Relaxed structures: I4/mcm Mo5Si3(110) on P3221 SiO2(01-11)

1 cell of Mo5Si3(110) on 1 of SiO2(01-11), with [001] along [2-1-10]; the film is strained by +0.4% and −0.4% in the plane and +0.1% along its normal. The learned potential PET-MAD placed the film on the substrate, for up to three pairs of terminations. DFT then relaxed up to 6 Å on each side of the interface, with the rest of the substrate held and the rest of the film rigid, and the same atoms of each slab alone.

The interface (20 Mo, 36 O and 30 Si atoms), relaxed in r2SCAN+rVV10:
86
Lattice="4.874 0 0 2.437 6.8404 0 0 0 46.08" pbc="T T F"
O 3.545 5.478 6.715
O 1.808 3.472 7.514
Si 2.731 4.816 7.829
O 4.761 1.616 7.979
Si 1.31 2.265 8.399
O 2.303 0.99 8.528
O 6.52 5.864 8.618
Si 3.807 0.562 8.685
O 3.58 4.306 9.187
O 1.1 2.708 9.96
O 4.152 0.84 10.63
Si 3.594 4.703 10.718
O 4.586 5.973 11.002
Si 5.047 2.236 11.152
O 2.179 5.136 11.353
O 4.017 3.386 11.581
Si 6.034 6.329 11.572
O 1.107 1.922 12.408
O 5.981 6.646 13.148
Si 1.132 2.183 14.003
O 4.112 5.115 14.152
O 2.092 3.445 14.324
Si 5.047 6.402 14.439
O 4.529 2.519 14.554
O 1.675 0.849 14.726
Si 3.569 3.78 14.874
O 5.981 6.158 15.729
O 3.544 4.042 16.47
Si 6.006 6.419 17.325
O 1.675 2.51 17.473
O 4.529 0.84 17.645
Si 2.61 3.797 17.76
O 4.529 6.755 17.875
O 6.549 5.085 18.048
Si 1.132 1.176 18.196
O 3.544 3.553 19.051
O 1.107 1.437 19.791
Si 3.56 3.81 20.662
O 6.476 6.727 20.746
Si 5.002 1.146 21.04
O 4.527 5.047 21.025
O 2.092 4.175 21.217
O 4.11 2.456 21.345
Si 5.994 5.421 21.577
O 1.057 0.767 22.305
O 5.989 5.768 23.173
O 2.125 2.692 23.691
Si 1.136 1.422 23.773
O 3.991 4.464 24.124
O 4.521 1.856 24.217
Si 5.068 5.608 24.508
O 1.827 0.242 24.749
Si 3.408 3.027 24.671
O 5.857 5.303 25.904
Mo 2.024 1.05 26.897
Si 4.505 2.222 26.921
Mo 2.112 3.496 26.895
Mo 6.957 6.689 27.807
Mo 4.578 4.617 27.871
Si 4.531 6.806 29.139
Mo 3.338 2.245 29.231
Mo 0.885 2.257 29.225
Si 2.142 4.549 29.173
Mo 4.539 4.699 30.48
Mo 6.994 6.691 30.467
Si 4.545 2.275 31.487
Mo 2.09 0.889 31.562
Mo 2.119 3.649 31.573
Si 3.328 5.694 32.575
Si 5.765 5.694 32.575
Mo 4.546 0.911 33.578
Mo 4.546 3.637 33.578
Si 2.109 2.274 33.701
Mo 2.11 4.687 34.612
Mo 4.546 6.702 34.611
Mo 0.891 2.273 35.962
Mo 3.323 2.275 35.962
Si 4.548 4.583 35.974
Si 6.979 6.807 35.975
Mo 2.11 4.654 37.354
Mo 4.544 6.736 37.355
Mo 4.548 0.929 38.333
Si 2.111 2.275 38.347
Mo 4.545 3.628 38.334
Si 3.324 5.699 39.367
Si 5.76 5.696 39.36

The strained slab of I4/mcm Mo5Si3(110) alone (20 Mo and 12 Si atoms), relaxed in r2SCAN+rVV10:
32
Lattice="4.874 0 0 2.437 6.8404 0 0 0 25.6" pbc="T T F"
Si 4.455 2.298 6.452
Mo 2.022 1.087 6.675
Mo 2.014 3.509 6.675
Mo 4.434 4.713 7.589
Mo 6.913 6.723 7.589
Si 2.02 0.008 8.901
Mo 3.249 2.287 8.918
Mo 5.661 2.309 8.918
Si 2.016 4.588 8.902
Mo 4.446 4.716 10.214
Mo 6.902 6.721 10.214
Si 4.455 2.298 11.196
Mo 2.017 0.922 11.288
Mo 2.02 3.673 11.288
Si 3.237 5.718 12.302
Si 5.674 5.718 12.302
Mo 4.455 0.935 13.304
Mo 4.455 3.661 13.304
Si 2.018 2.298 13.428
Mo 2.019 4.711 14.338
Mo 4.455 6.726 14.338
Mo 3.232 2.299 15.688
Mo 5.674 2.297 15.688
Si 4.457 4.607 15.701
Si 6.888 6.83 15.701
Mo 2.019 4.678 17.08
Mo 4.453 6.76 17.082
Mo 4.457 0.953 18.059
Si 2.02 2.299 18.074
Mo 4.454 3.651 18.06
Si 3.233 5.723 19.093
Si 5.669 5.72 19.086

The strained slab of I4/mcm Mo5Si3(110) alone (20 Mo and 12 Si atoms), relaxed in r2SCAN+rVV10:
32
Lattice="4.874 0 0 2.437 6.8404 0 0 0 26.88" pbc="T T F"
Si 2.054 4.674 6.8
Si 0.835 1.254 7.621
Mo 3.257 2.624 7.785
Mo 5.724 6.723 7.784
Mo 5.577 3.681 8.667
Mo 3.404 5.667 8.668
Mo 4.508 1.232 10.027
Mo 2.035 1.275 10.027
Si 3.243 3.545 10.066
Si 5.739 5.802 10.065
Mo 5.692 3.655 11.369
Mo 3.289 5.693 11.369
Si 0.835 1.254 12.319
Mo 3.272 2.616 12.434
Mo 5.709 6.731 12.434
Si 2.053 4.673 13.437
Si 4.49 4.673 13.437
Mo 5.709 2.616 14.44
Mo 3.272 6.731 14.44
Si 3.272 1.253 14.563
Mo 3.273 3.668 15.482
Mo 5.708 5.68 15.482
Mo 2.063 1.246 16.83
Mo 4.481 1.261 16.826
Si 5.681 3.561 16.821
Si 3.3 5.789 16.822
Mo 3.178 3.644 18.209
Mo 5.806 5.699 18.214
Mo 5.683 2.618 19.13
Mo 3.301 6.732 19.133
Si 3.281 1.249 19.193
Si 4.486 4.673 20.081

The interface (20 Mo, 36 O and 30 Si atoms), relaxed in r2SCAN+rVV10:
86
Lattice="4.874 0 0 2.437 6.8404 0 0 0 46.08" pbc="T T F"
O 3.545 5.478 6.609
O 1.808 3.472 7.408
Si 2.731 4.816 7.723
O 4.761 1.616 7.873
Si 1.31 2.265 8.293
O 2.303 0.99 8.421
O 6.52 5.864 8.512
Si 3.807 0.562 8.578
O 3.58 4.306 9.081
O 1.1 2.708 9.854
O 4.152 0.84 10.524
Si 3.594 4.703 10.612
O 4.586 5.973 10.896
Si 5.047 2.236 11.046
O 2.179 5.136 11.247
O 4.017 3.386 11.475
Si 6.034 6.329 11.466
O 1.107 1.922 12.302
O 5.981 6.646 13.042
Si 1.132 2.183 13.897
O 4.112 5.115 14.045
O 2.092 3.445 14.217
Si 5.047 6.402 14.332
O 4.529 2.519 14.447
O 1.675 0.849 14.62
Si 3.569 3.78 14.768
O 5.981 6.158 15.623
O 3.544 4.042 16.363
Si 6.006 6.419 17.218
O 1.675 2.51 17.367
O 4.529 0.84 17.539
Si 2.61 3.797 17.654
O 4.529 6.755 17.769
O 6.549 5.085 17.941
Si 1.132 1.176 18.09
O 3.544 3.553 18.944
O 1.107 1.437 19.685
Si 3.556 3.812 20.542
O 6.54 6.741 20.618
O 4.514 5.081 20.831
Si 5.027 1.184 20.966
O 2.071 4.148 21.068
O 4.089 2.467 21.244
Si 5.995 5.421 21.367
O 1.034 0.913 22.287
O 5.965 5.729 22.953
O 4.034 4.105 23.721
Si 1.114 1.158 23.889
O 2.119 2.383 24.173
Si 4.99 5.34 24.181
O 4.557 1.589 24.512
O 4.09 6.632 24.572
Si 3.561 2.881 24.699
O 5.896 4.817 25.409
Si 3.48 3.75 26.92
Si 5.925 4.069 26.908
Si 2.352 0.474 27.922
Mo 4.809 1.805 28.017
Mo 2.332 6.021 28.051
Mo 2.257 2.83 28.911
Mo 4.732 4.952 28.901
Mo 1.077 0.453 30.312
Mo 3.498 0.491 30.31
Si 4.712 2.786 30.312
Si 2.261 4.997 30.321
Mo 2.264 2.891 31.645
Mo 4.736 4.908 31.648
Si 2.281 0.481 32.581
Mo 4.718 1.845 32.704
Mo 2.281 5.959 32.704
Si 3.5 3.902 33.707
Si 5.937 3.902 33.707
Mo 2.283 1.844 34.71
Mo 4.719 5.961 34.712
Si 4.717 0.483 34.799
Mo 4.72 2.89 35.757
Mo 2.282 4.917 35.756
Mo 1.051 0.485 37.091
Mo 3.512 0.482 37.091
Si 2.281 2.801 37.088
Si 4.715 5.006 37.09
Mo 4.721 2.84 38.437
Mo 2.284 4.97 38.437
Mo 2.285 1.724 39.296
Mo 4.719 6.097 39.297
Si 4.721 0.482 39.503

The strained slab of I4/mcm Mo5Si3(110) alone (20 Mo and 12 Si atoms), relaxed in r2SCAN+rVV10:
32
Lattice="4.874 0 0 2.437 6.8404 0 0 0 25.6" pbc="T T F"
Si 5.923 3.876 6.549
Si 3.485 3.877 6.573
Si 2.268 0.456 7.484
Mo 4.729 1.798 7.572
Mo 2.242 5.954 7.572
Mo 2.248 2.828 8.565
Mo 4.724 4.924 8.565
Mo 1.065 0.448 9.893
Mo 3.47 0.463 9.893
Si 4.701 2.74 9.904
Si 2.271 5.012 9.904
Mo 2.255 2.88 11.241
Mo 4.717 4.872 11.241
Si 2.267 0.455 12.172
Mo 4.704 1.819 12.296
Mo 2.267 5.933 12.295
Si 3.486 3.876 13.298
Si 5.923 3.876 13.298
Mo 2.269 1.818 14.302
Mo 4.705 5.935 14.303
Si 4.703 0.457 14.39
Mo 4.706 2.864 15.348
Mo 2.268 4.89 15.347
Mo 1.037 0.459 16.682
Mo 3.498 0.455 16.681
Si 2.267 2.775 16.679
Si 4.701 4.98 16.681
Mo 4.707 2.814 18.027
Mo 2.27 4.943 18.028
Mo 2.271 1.697 18.887
Mo 4.705 6.071 18.888
Si 4.707 0.456 19.094
